Relaxed point defects in AgBS2 (I-42d)

Each is one defect in a periodic cell, named by the atoms that it adds and removes. Nearby atoms may have rearranged, and its site needn't be the most stable one. Unless it was free, the lattice is the bulk crystal's, which may come from another functional.

As in place of one S atom (Ag26AsB26S51, atomic moments summing to 0.7 μB), relaxed in r2SCAN:
104
Lattice="-10.9976 5.4988 0 -8.2482 -8.2482 -4.2697 -2.7494 2.7494 12.8092" pbc="T T T"
S -15.604 -4.164 -3.168
As -17.442 -1.369 -3.199
Ag -8.252 -5.49 -2.115
B -16.483 -2.821 -2.056
B -11 -2.742 -2.123
Ag -13.788 -0.017 -2.141
S -6.874 -3.619 -1.069
S -9.625 -1.861 -1.057
S -4.132 -1.859 -1.063
S -12.384 1.862 -1.086
S -12.354 -3.631 -1.047
S -15.097 -1.909 -1.046
Ag -16.525 -0.04 -0.067
Ag -10.994 -5.516 -0.004
B -13.728 -2.757 0.033
B -8.255 -2.746 0.009
Ag -11.019 0.008 -0.002
Ag -5.51 0.017 0.002
B -13.757 2.738 -0.009
B -8.243 2.741 0.028
S -14.642 1.354 1.038
S -14.61 -4.13 1.092
S -9.126 -4.135 1.063
S -18.366 -1.389 1.086
S -12.852 -1.383 1.094
S -7.369 -1.382 1.076
S -9.138 1.366 1.068
S -3.613 1.367 1.053
S -12.865 4.112 1.051
B -8.24 -5.501 2.145
Ag -5.48 -2.752 2.125
Ag -10.962 -2.749 2.148
B -13.752 0.001 2.133
B -8.248 0.004 2.136
B -2.736 -0.007 2.13
Ag -5.448 2.741 2.138
Ag -10.981 2.787 2.14
Ag -16.486 -2.752 2.153
S -9.604 -6.373 3.228
S -12.351 -4.622 3.203
S -15.12 -0.876 3.207
S -9.616 -0.865 3.211
S -4.112 -0.883 3.189
S -17.859 0.883 3.198
S -12.372 0.897 3.176
S -6.853 0.88 3.185
S -1.376 0.853 3.228
S -9.594 4.551 3.306
B -10.985 -5.491 4.283
Ag -13.768 -2.777 4.252
Ag -8.248 -2.751 4.252
B -16.493 0.006 4.275
B -11.016 0.011 4.26
B -5.484 -0.002 4.26
Ag -8.2 2.671 4.344
Ag -13.734 2.756 4.259
B -10.996 5.467 4.302
S -10.112 -4.114 5.344
S -11.901 -1.373 5.295
S -6.358 -1.377 5.308
S -15.594 1.373 5.334
S -10.149 1.371 5.345
S -4.612 1.368 5.343
S -17.384 -1.358 5.352
S -11.899 4.12 5.374
Ag -8.184 0.079 6.332
B -16.5 -2.734 6.416
B -10.997 -2.714 6.38
Ag -13.728 -0.002 6.413
B -11.013 2.742 6.422
B -5.483 2.748 6.419
B -16.474 2.756 6.383
Ag -13.744 5.533 6.43
Ag -19.253 0.024 6.466
S -12.383 -3.6 7.436
S -9.594 -1.797 7.37
S -15.131 -1.849 7.491
S -17.849 1.911 7.457
S -12.368 1.86 7.503
S -6.854 1.877 7.501
S -15.105 3.631 7.464
S -9.619 3.624 7.471
Ag -11.008 -5.487 8.525
B -13.745 -2.739 8.536
B -8.238 -2.674 8.465
Ag -16.541 0.019 8.546
Ag -10.993 -0.042 8.524
Ag -5.465 0.002 8.531
Ag -10.979 5.487 8.549
B -13.75 2.747 8.55
B -8.253 2.753 8.551
S -12.867 -1.374 9.625
S -7.36 -1.339 9.59
S -14.638 1.375 9.614
S -9.139 1.378 9.602
S -3.625 1.386 9.619
S -12.865 4.126 9.615
S -7.378 4.13 9.623
B -8.243 0.014 10.658
Ag -5.501 2.749 10.676
Ag -10.998 2.75 10.68
B -13.752 5.498 10.677
S -9.629 4.623 11.742
S -12.375 6.375 11.758

Mn in place of one B atom (Ag12B11MnS24, charge +2, atomic moments summing to 2.1 μB), loosely relaxed in r2SCAN:
48
Lattice="-2.7494 -8.2482 4.2697 -8.2482 2.7494 4.2697 -8.2482 -2.7494 -4.2697" pbc="T T T"
B -11.143 -2.704 -2.252
S -6.63 -3.74 -1.16
S -9.86 -1.779 -1.199
S -9.616 -7.373 -1.09
S -12.43 -3.607 -1.113
S -4.071 -1.852 -1.097
Ag -11.097 -5.534 -0.072
Mn -8.283 -2.773 -0.023
B -13.715 -2.701 0.013
B -2.725 -2.727 0.02
Ag -5.545 -0.13 -0.018
Ag -11.066 -10.901 0.145
S -12.911 -6.901 1.026
S -12.687 -1.398 1.036
S -9.068 -9.668 1.058
S -7.388 -6.906 1.066
S -9.266 -4.385 1.133
S -14.603 -4.093 1.069
S -3.645 -4.117 1.064
S -1.907 -1.345 1.108
S -7.326 -1.208 1.252
Ag -11.01 -8.317 2.06
B -13.735 -5.488 2.113
B -2.757 -5.498 2.128
Ag -16.466 -2.72 2.114
Ag -5.501 -2.749 2.136
B -13.593 -0.046 2.065
B -8.298 -5.636 2.2
Ag -10.851 -2.753 2.213
B -8.194 0.135 2.304
S -6.928 -4.634 3.136
S -15.12 -6.372 3.173
S -4.146 -6.386 3.193
S -12.329 -4.647 3.175
S -9.655 -6.5 3.278
S -9.56 -0.833 3.313
S -6.855 1.036 3.35
B -16.494 -5.527 4.244
B -5.555 -5.497 4.196
Ag -13.681 -8.141 4.26
B -10.996 -5.524 4.312
Ag -13.713 -2.891 4.306
Ag -8.193 -2.778 4.278
S -6.509 -6.873 5.184
S -10.116 -4.114 5.321
S -11.866 -6.866 5.41
Ag -13.735 -5.475 6.312
Ag -8.223 -5.469 6.368

Mn in place of one B atom (Ag12B11MnS24, atomic moments summing to 3.7 μB), relaxed in r2SCAN:
48
Lattice="-2.7494 -8.2482 4.2697 -8.2482 2.7494 4.2697 -8.2482 -2.7494 -4.2697" pbc="T T T"
Ag -8.333 -2.617 -4.038
B -11.174 -2.662 -2.216
Ag -8.25 -5.361 -2.089
S -9.891 -1.729 -1.207
S -9.595 -7.403 -1.118
S -6.57 -3.762 -1.078
S -12.462 -3.591 -1.109
S -4.02 -1.879 -1.107
Ag -11.167 -5.59 -0.143
Mn -8.287 -2.751 0.015
B -13.722 -2.699 0.032
B -2.719 -2.732 0.037
Ag -5.515 -0.188 -0.043
S -12.938 -6.901 1.012
S -7.405 -6.93 1.041
S -12.672 -1.41 1.045
S -9.035 -9.684 1.098
S -9.328 -4.448 1.094
S -14.64 -4.082 1.086
S -3.623 -4.131 1.067
S -1.945 -1.332 1.133
S -7.309 -1.157 1.295
Ag -11.023 -8.317 2.033
Ag -5.506 -8.181 2.084
B -13.757 -5.485 2.096
Ag -5.519 -2.794 2.115
B -13.563 -0.095 2.106
B -8.352 -5.668 2.156
Ag -10.732 -2.683 2.182
B -8.164 0.189 2.291
S -12.309 -4.66 3.106
S -6.939 -4.678 3.093
S -15.124 -6.386 3.164
S -4.13 -6.374 3.196
S -9.657 -6.543 3.283
S -9.532 -0.787 3.328
S -6.869 1.074 3.399
B -16.496 -5.552 4.242
B -5.572 -5.509 4.194
Ag -8.157 -2.786 4.218
Ag -13.681 -8.092 4.286
B -10.992 -5.533 4.269
Ag -13.65 -2.959 4.312
S -6.533 -6.879 5.164
S -10.105 -4.114 5.271
S -11.866 -6.81 5.421
Ag -8.254 -5.488 6.369
B -10.979 -2.758 6.378

Mn in place of one B atom (Ag12B11MnS24, charge -2, atomic moments summing to 3.6 μB), loosely relaxed in r2SCAN:
48
Lattice="-2.7494 -8.2482 4.2697 -8.2482 2.7494 4.2697 -8.2482 -2.7494 -4.2697" pbc="T T T"
Ag -8.364 -2.58 -3.963
B -11.199 -2.637 -2.223
Ag -8.298 -5.237 -2.017
S -9.856 -1.771 -1.273
S -9.576 -7.408 -1.158
S -3.979 -1.904 -1.169
S -6.531 -3.715 -1.098
S -12.481 -3.619 -1.125
Ag -11.111 -5.59 -0.096
Mn -8.281 -2.754 0.014
B -13.705 -2.719 0.031
B -2.744 -2.739 0.045
Ag -5.517 -0.395 0.003
S -12.948 -6.891 0.988
S -7.428 -6.927 1.026
S -12.628 -1.434 0.993
S -8.998 -9.694 1.064
S -9.306 -4.446 1.129
S -14.647 -4.068 1.118
S -3.66 -4.128 1.089
S -2.008 -1.329 1.117
S -7.401 -1.136 1.342
Ag -5.618 -2.785 2.045
Ag -10.983 -8.301 2.082
Ag -5.537 -8.115 2.074
B -13.759 -5.491 2.091
Ag -10.618 -2.576 2.082
B -13.531 -0.145 2.061
B -8.414 -5.687 2.191
B -8.157 0.209 2.354
S -12.309 -4.677 3.098
S -6.943 -4.715 3.08
S -15.109 -6.406 3.161
S -4.123 -6.362 3.216
S -9.646 -6.581 3.37
S -9.513 -0.765 3.411
S -6.861 1.099 3.453
Ag -13.559 -8.115 4.219
B -16.485 -5.564 4.225
B -5.602 -5.507 4.208
Ag -8.105 -2.801 4.191
B -11.008 -5.552 4.274
Ag -13.666 -2.945 4.252
S -6.578 -6.897 5.123
S -10.116 -4.099 5.252
S -11.892 -6.766 5.487
Ag -8.272 -5.495 6.357
B -10.992 -2.751 6.372

Mn in place of one B atom (Ag12B11MnS24, charge -4, atomic moments summing to 3.8 μB), loosely relaxed in r2SCAN:
48
Lattice="-2.7494 -8.2482 4.2697 -8.2482 2.7494 4.2697 -8.2482 -2.7494 -4.2697" pbc="T T T"
B -11.213 -2.644 -2.275
Ag -8.38 -5.392 -2.139
S -7.064 -3.427 -1.728
S -9.957 -1.74 -1.234
S -9.515 -7.267 -1.137
S -4.154 -2.368 -1.056
Ag -5.438 -0.422 -0.219
Ag -11.124 -5.379 -0.132
B -13.648 -2.806 -0.059
B -8.176 -8.033 -0.024
Mn -8.246 -2.627 0.057
Ag -10.826 -10.639 0.208
B -2.737 -2.786 0.152
S -1.996 -1.162 0.864
S -8.862 -9.325 1.046
S -12.839 -6.911 1.016
S -12.683 -1.562 0.978
S -7.241 -6.739 1.079
S -14.524 -4.128 1.073
S -9.268 -4.406 1.197
Ag -5.973 -3.339 1.297
S -3.53 -3.991 1.408
S -7.285 -1.069 1.396
Ag -10.653 -2.555 2.03
Ag -10.947 -8.338 2.077
B -13.647 -5.512 2.094
B -2.721 -5.472 2.208
Ag -5.809 -8.441 2.28
B -8.333 -5.615 2.261
B -8.173 0.232 2.334
B -13.494 -1.11 2.696
S -4.302 -0.94 2.918
S -12.228 -4.687 3.136
S -4.162 -6.379 3.2
S -15.042 -6.262 3.188
S -6.958 -4.613 3.229
S -9.594 -6.549 3.423
S -9.527 -0.798 3.415
S -6.863 1.056 3.443
Ag -13.583 -2.82 4.085
B -5.571 -5.48 4.243
Ag -13.742 -8.095 4.335
B -10.994 -5.551 4.329
Ag -8.174 -2.728 4.333
S -6.613 -6.826 5.143
S -10.114 -4.089 5.355
S -11.937 -6.748 5.52
Ag -8.208 -5.423 6.527

Mn in place of one B atom (Ag12B11MnS24, charge -3, atomic moments summing to 4.2 μB), loosely relaxed in r2SCAN:
48
Lattice="-2.7494 -8.2482 4.2697 -8.2482 2.7494 4.2697 -8.2482 -2.7494 -4.2697" pbc="T T T"
B -11.252 -2.639 -2.112
Ag -8.331 -5.089 -1.95
S -9.449 -7.421 -1.287
S -9.831 -1.76 -1.25
S -4.021 -1.81 -1.181
S -6.51 -3.679 -0.975
S -12.455 -3.629 -0.952
Ag -11.103 -6.029 0.006
B -2.748 -2.655 -0.021
Ag -5.562 -0.322 0.008
B -13.715 -2.686 0.125
Ag -11.225 -10.707 0.198
Mn -8.314 -2.716 0.166
S -3.454 -4.196 0.922
S -7.457 -6.974 1.004
S -13.198 -6.855 0.955
S -9.392 -4.534 1.012
S -9.055 -9.712 1.067
S -12.635 -1.415 1.094
S -2.047 -1.298 1.148
S -14.711 -3.987 1.225
S -7.282 -1.165 1.493
Ag -11.163 -8.277 1.866
Ag -5.48 -8.094 2.095
B -8.482 -5.754 2.117
B -13.827 -5.479 2.138
Ag -10.557 -2.636 2.115
B -13.573 -0.11 2.113
Ag -5.19 -3.05 2.347
B -8.121 0.252 2.358
S -7.081 -4.834 3.078
S -12.341 -4.681 3.096
S -9.737 -6.69 3.224
S -15.1 -6.449 3.228
S -4.372 -6.283 3.308
S -9.523 -0.682 3.34
S -6.885 1.13 3.54
Ag -7.712 -2.57 3.795
B -16.492 -5.592 4.204
B -10.976 -5.575 4.186
Ag -13.536 -8.135 4.311
B -5.841 -5.712 4.265
Ag -13.658 -2.964 4.405
S -9.879 -4.071 4.859
S -6.782 -6.905 5.38
S -11.812 -6.719 5.478
B -10.453 -2.633 5.857
Ag -8.488 -5.366 6.44

Mn in place of one B atom (Ag12B11MnS24, charge -1, atomic moments summing to 4.5 μB), relaxed in r2SCAN:
48
Lattice="-2.7494 -8.2482 4.2697 -8.2482 2.7494 4.2697 -8.2482 -2.7494 -4.2697" pbc="T T T"
B -11.177 -2.608 -2.248
Ag -8.275 -5.329 -2.074
S -9.846 -1.68 -1.332
S -9.597 -7.406 -1.145
S -6.556 -3.735 -1.126
S -12.435 -3.558 -1.105
S -3.999 -1.88 -1.148
Ag -11.141 -5.589 -0.144
B -13.697 -2.69 0.037
Mn -8.31 -2.742 0.008
B -2.735 -2.725 0.038
Ag -5.562 -0.388 0.019
Ag -11.117 -10.827 0.233
S -12.954 -6.892 0.981
S -7.436 -6.92 1.027
S -3.642 -4.146 1.042
S -12.629 -1.41 1.017
S -9.019 -9.695 1.059
S -14.621 -4.068 1.098
S -1.979 -1.323 1.123
S -9.368 -4.445 1.166
S -7.347 -1.213 1.439
Ag -10.947 -8.216 2.005
Ag -5.524 -8.149 2.045
B -13.753 -5.493 2.091
Ag -5.442 -2.789 2.134
B -13.541 -0.116 2.071
B -8.403 -5.677 2.188
Ag -10.727 -2.626 2.202
B -8.151 0.183 2.359
S -12.314 -4.692 3.123
S -6.945 -4.681 3.065
S -15.122 -6.396 3.152
S -4.146 -6.365 3.183
S -9.626 -6.575 3.376
S -9.519 -0.782 3.408
S -6.858 1.097 3.441
B -16.495 -5.56 4.226
B -5.606 -5.505 4.184
Ag -8.13 -2.814 4.247
Ag -13.622 -8.097 4.253
B -11.001 -5.57 4.288
Ag -13.686 -2.955 4.264
S -6.577 -6.9 5.098
S -10.12 -4.122 5.273
S -11.871 -6.82 5.473
Ag -8.248 -5.503 6.355
B -10.995 -2.76 6.366

Mn in place of one B atom (Ag12B11MnS24, charge +1, atomic moments summing to 2.9 μB), relaxed in r2SCAN:
48
Lattice="-2.7494 -8.2482 4.2697 -8.2482 2.7494 4.2697 -8.2482 -2.7494 -4.2697" pbc="T T T"
Ag -8.338 -2.62 -4.062
B -11.156 -2.703 -2.22
Ag -8.225 -5.398 -2.105
S -9.847 -1.784 -1.198
S -9.61 -7.379 -1.108
S -6.587 -3.728 -1.111
S -12.465 -3.616 -1.12
S -4.031 -1.859 -1.114
Ag -11.153 -5.562 -0.115
Mn -8.266 -2.765 0.045
B -13.73 -2.71 0.018
B -2.72 -2.738 0.021
Ag -5.48 -0.137 -0.028
S -12.915 -6.899 1.029
S -12.682 -1.415 1.034
S -9.043 -9.675 1.068
S -7.402 -6.917 1.061
S -9.305 -4.436 1.109
S -14.63 -4.086 1.09
S -3.644 -4.122 1.052
S -1.928 -1.351 1.122
S -7.313 -1.142 1.239
Ag -11.01 -8.318 2.042
B -13.746 -5.484 2.106
Ag -5.559 -2.77 2.085
B -13.569 -0.058 2.072
B -8.329 -5.656 2.193
Ag -10.793 -2.745 2.188
B -8.187 0.169 2.308
S -6.931 -4.664 3.127
S -12.317 -4.644 3.142
S -15.116 -6.375 3.177
S -4.14 -6.376 3.186
S -9.649 -6.527 3.296
S -9.551 -0.823 3.301
S -6.877 1.06 3.385
Ag -13.668 -8.139 4.24
B -16.502 -5.537 4.235
B -5.552 -5.504 4.21
Ag -8.175 -2.783 4.247
B -10.991 -5.525 4.288
Ag -13.711 -2.922 4.311
S -6.505 -6.864 5.208
S -10.115 -4.116 5.299
S -11.871 -6.841 5.411
Ag -13.737 -5.45 6.306
Ag -8.249 -5.478 6.388
B -10.991 -2.748 6.381

Mn in place of one B atom (Ag12B11MnS24, charge +3, atomic moments summing to 1.3 μB), loosely relaxed in r2SCAN:
48
Lattice="-2.7494 -8.2482 4.2697 -8.2482 2.7494 4.2697 -8.2482 -2.7494 -4.2697" pbc="T T T"
B -11.149 -2.718 -2.24
Ag -8.202 -5.452 -2.12
S -9.854 -1.768 -1.203
S -9.622 -7.349 -1.089
S -6.603 -3.762 -1.14
S -12.449 -3.648 -1.135
S -4.07 -1.866 -1.111
Ag -11.111 -5.533 -0.076
Mn -8.262 -2.77 -0.035
B -13.728 -2.705 -0.019
Ag -5.511 -0.119 -0.031
Ag -11.068 -10.921 0.11
S -9.089 -9.679 1.049
S -12.915 -6.883 1.036
S -12.691 -1.404 0.996
S -7.404 -6.919 1.091
S -9.251 -4.392 1.125
S -14.611 -4.09 1.066
S -3.636 -4.131 1.059
S -1.911 -1.361 1.095
S -7.329 -1.173 1.208
Ag -11.024 -8.282 2.044
B -13.586 -0.06 2.037
B -13.751 -5.486 2.128
Ag -5.536 -2.762 2.058
B -8.296 -5.635 2.224
Ag -10.883 -2.794 2.164
B -8.215 0.138 2.287
S -15.134 -6.379 3.176
S -4.142 -6.371 3.204
S -12.343 -4.625 3.168
S -6.923 -4.617 3.153
S -9.659 -6.507 3.286
S -9.574 -0.869 3.278
S -6.858 1.041 3.306
Ag -13.681 -8.133 4.244
B -16.505 -5.534 4.245
B -5.552 -5.488 4.216
B -11.005 -5.521 4.293
Ag -8.191 -2.789 4.308
B -10.971 -0.004 4.274
Ag -13.723 -2.899 4.366
S -6.498 -6.87 5.206
S -10.125 -4.119 5.313
S -11.889 -6.847 5.407
Ag -13.742 -5.457 6.335
Ag -8.236 -5.459 6.334
B -10.995 -2.75 6.406
